Relaxed structures: SrPb2O2Cl2

One point defect at a time was put into SrPb2O2Cl2: Pb vacancy; Sr-on-Pb antisite; Li interstitial. The perfect cell has 28 atoms. Its lattice was held, and the atoms relaxed.

A neutral Pb vacancy in SrPb2O2Cl2 (C2/m), 28-atom cell, relaxed in r2SCAN+rVV10:
27
Lattice="1.9214 5.8194 6.3388 4.7983 3.8796 -6.5365 -6.7197 5.8194 0.1978" pbc="T T T"
Sr -1.927 9.604 -6.186
Pb 1.324 7.731 -4.86
Cl 5.114 5.622 -4.16
Cl 1.03 9.505 -2.015
Cl 0.545 5.652 -1.807
Cl 0.602 1.958 -1.745
Pb -3.473 9.411 -1.579
Pb -3.25 5.679 -1.364
O -2.386 11.305 -0.863
Sr -0.049 11.692 -0.635
O -2.474 7.73 -0.439
O -2.311 3.883 -0.272
Sr -0.067 7.77 -0.026
O 4.487 10.339 -0.038
O 2.14 11.863 0.334
Sr -0.005 3.785 0.386
O 2.452 4.028 0.43
Pb 3.243 5.985 0.568
O -4.279 5.724 0.694
O 2.196 7.651 0.902
Pb 2.943 9.954 1.449
Pb -3.39 7.663 1.674
Cl -0.6 9.896 1.741
Cl -1.209 13.243 1.707
Cl -0.818 5.925 2.077
Cl -4.059 10.037 4.283
Pb -1.205 7.804 5.036

A neutral Pb vacancy in SrPb2O2Cl2 (C2/m), 28-atom cell, relaxed in rVV10:
27
Lattice="2.0356 5.9084 6.3746 4.7561 3.9389 -6.4741 -6.7917 5.9084 0.0996" pbc="T T T"
Sr -2.008 9.794 -6.274
Pb 1.219 7.851 -4.825
Cl 4.949 5.785 -4.159
Cl 0.829 9.723 -2.068
Cl 0.349 5.777 -1.94
Cl 0.679 1.99 -1.84
Pb -3.408 9.644 -1.633
Pb -3.209 5.791 -1.47
O -2.386 11.545 -0.774
O -2.438 7.886 -0.505
Sr -0.04 11.918 -0.502
O -2.353 3.885 -0.363
O 4.53 10.356 -0.074
Sr -0.022 7.888 -0.02
Sr -0.031 3.864 0.26
O 2.18 11.957 0.42
O 2.412 4.07 0.466
O -4.332 5.826 0.616
Pb 3.334 5.996 0.887
O 2.242 7.759 0.98
Pb 3.026 10.015 1.52
Pb -3.475 7.791 1.628
Cl -0.669 10.021 1.815
Cl -0.997 13.548 1.826
Cl -0.83 5.981 2.042
Cl -3.958 10.149 4.21
Pb -1.147 7.861 4.985

A neutral Sr-on-Pb antisite in SrPb2O2Cl2 (C2/m), 28-atom cell, relaxed in r2SCAN+rVV10:
28
Lattice="1.9214 5.8194 6.3388 4.7983 3.8796 -6.5365 -6.7197 5.8194 0.1978" pbc="T T T"
Sr 4.735 3.949 -6.508
Pb 1.293 7.776 -4.964
Cl 4.168 5.912 -4.389
Cl 0.842 5.86 -1.961
Cl 0.837 9.579 -1.96
Sr 3.571 7.753 -1.775
Pb -3.29 5.857 -1.385
Pb -3.284 9.613 -1.401
O 4.296 9.851 -0.646
O -2.39 11.473 -0.478
O -2.382 3.973 -0.394
O -2.321 7.677 -0.351
Sr -0.016 11.595 -0.07
Sr 0.003 3.899 0.002
Sr 0.077 7.708 0.129
O 2.347 11.765 0.35
O 2.378 3.77 0.404
O 2.462 7.719 0.436
O -4.386 5.846 0.606
Pb 3.335 5.819 1.335
Pb 3.225 9.686 1.331
Pb -3.451 7.745 1.623
Cl -0.673 13.556 1.945
Cl -0.381 9.728 2.071
Cl -0.61 5.732 2.175
Cl 2.395 7.783 4.294
Cl -4.721 9.748 4.471
Pb -1.34 7.823 4.913

A neutral Sr-on-Pb antisite in SrPb2O2Cl2 (C2/m), 28-atom cell, relaxed in rVV10:
28
Lattice="2.0356 5.9084 6.3746 4.7561 3.9389 -6.4741 -6.7917 5.9084 0.0996" pbc="T T T"
Sr 4.696 4.003 -6.435
Pb 1.183 7.891 -4.924
Cl 4.134 6.014 -4.326
Cl 0.815 5.953 -1.987
Cl 0.819 9.732 -1.977
Sr 3.637 7.871 -1.72
Pb -3.303 5.947 -1.467
Pb -3.288 9.781 -1.478
O 4.372 9.967 -0.59
O -2.392 4.02 -0.456
O -2.387 11.678 -0.528
O -2.335 7.816 -0.411
Sr -0.012 11.775 -0.063
Sr 0 3.959 -0.017
Sr 0.061 7.828 0.113
O 2.356 11.911 0.409
O 2.378 3.859 0.462
O 2.449 7.835 0.474
O -4.453 5.942 0.562
Pb 3.339 5.91 1.419
Pb 3.227 9.83 1.415
Pb -3.521 7.875 1.602
Cl -0.632 13.761 1.978
Cl -0.411 9.868 2.078
Cl -0.611 5.812 2.167
Cl 2.534 7.89 4.325
Cl -4.638 9.896 4.399
Pb -1.227 7.921 4.876

A neutral Li interstitial in SrPb2O2Cl2 (C2/m), 28-atom cell, relaxed in r2SCAN+rVV10:
29
Lattice="1.9214 5.8194 6.3388 4.7983 3.8796 -6.5365 -6.7197 5.8194 0.1978" pbc="T T T"
Pb 1.378 7.745 -5.066
Cl 4.181 5.638 -4.414
Cl -2.386 7.721 -4.369
Li -1.13 3.934 -2.294
Cl 0.489 9.613 -2.097
Cl 0.376 2.119 -1.956
Cl 0.444 5.665 -1.965
Pb 3.503 7.714 -1.646
Pb -3.236 5.932 -1.413
Pb -3.256 9.696 -1.342
O 4.314 9.665 -0.656
O -2.173 3.96 -0.61
O -2.363 11.62 -0.393
O -2.39 7.766 -0.305
Sr 0.033 11.656 -0.143
Sr 0.003 7.729 -0.018
O 2.421 11.68 0.288
Sr 0.092 3.867 0.426
O 2.395 7.747 0.359
O 2.45 3.938 0.497
O -4.345 5.72 0.525
Pb 3.241 9.695 1.329
Pb 3.307 5.886 1.434
Pb -3.552 7.729 1.678
Cl -0.334 9.754 2.024
Cl -0.386 5.961 2.193
Cl -4.576 9.731 4.341
Pb -1.282 7.698 4.843
Sr 1.91 5.799 6.283

A neutral Li interstitial in SrPb2O2Cl2 (C2/m), 28-atom cell, relaxed in rVV10:
29
Lattice="2.0356 5.9084 6.3746 4.7561 3.9389 -6.4741 -6.7917 5.9084 0.0996" pbc="T T T"
Pb 1.228 7.877 -4.991
Cl -2.429 7.857 -4.356
Cl 4.238 5.758 -4.331
Cl 0.487 9.801 -2.111
Cl 0.399 5.749 -2.025
Pb 3.603 7.839 -1.618
Pb -3.27 6.027 -1.501
Pb -3.265 9.847 -1.438
O -2.216 3.987 -0.683
O 4.406 9.834 -0.591
O -2.375 7.895 -0.396
O -2.375 11.789 -0.426
Sr 0.019 7.851 -0.063
Sr 0.017 11.822 -0.084
Sr 0.05 3.933 0.376
O 2.4 7.874 0.401
O 2.407 11.839 0.394
O 2.421 3.958 0.531
O -4.402 5.873 0.5
Pb 3.271 9.83 1.421
Pb 3.265 5.956 1.511
Pb -3.56 7.86 1.638
Cl -0.367 9.856 2.043
Cl -0.392 6.049 2.165
Li 0.86 9.878 4.019
Cl -4.438 9.864 4.33
Cl 2.381 8.044 4.38
Pb -1.24 7.81 4.838
Sr 2.035 5.9 6.334
